Relaxed crystal structures

InHf4N3 (P-6m2), relaxed in r2SCAN:
{"group": "P-6m2", "cell": {"a": 3.194, "c": 12.873}, "sites": [["N", "1a", 0, 0, 0], ["Hf", "2h", "1/3", "2/3", 0.1117], ["N", "2i", "2/3", "1/3", 0.2072], ["Hf", "2g", 0, 0, 0.3079], ["In", "1d", "1/3", "2/3", 0.5]]}

InHf4N3 (R3m), relaxed in r2SCAN:
{"group": "R3m", "cell": {"a": 3.198, "c": 38.311}, "sites": [["Hf", "3a", 0, 0, 0], ["Hf", "3a", 0, 0, 0.4001], ["Hf", "3a", 0, 0, 0.1379], ["Hf", "3a", 0, 0, 0.8714], ["N", "3a", 0, 0, 0.6978], ["N", "3a", 0, 0, 0.7704], ["N", "3a", 0, 0, 0.5036], ["In", "3a", 0, 0, 0.269]]}
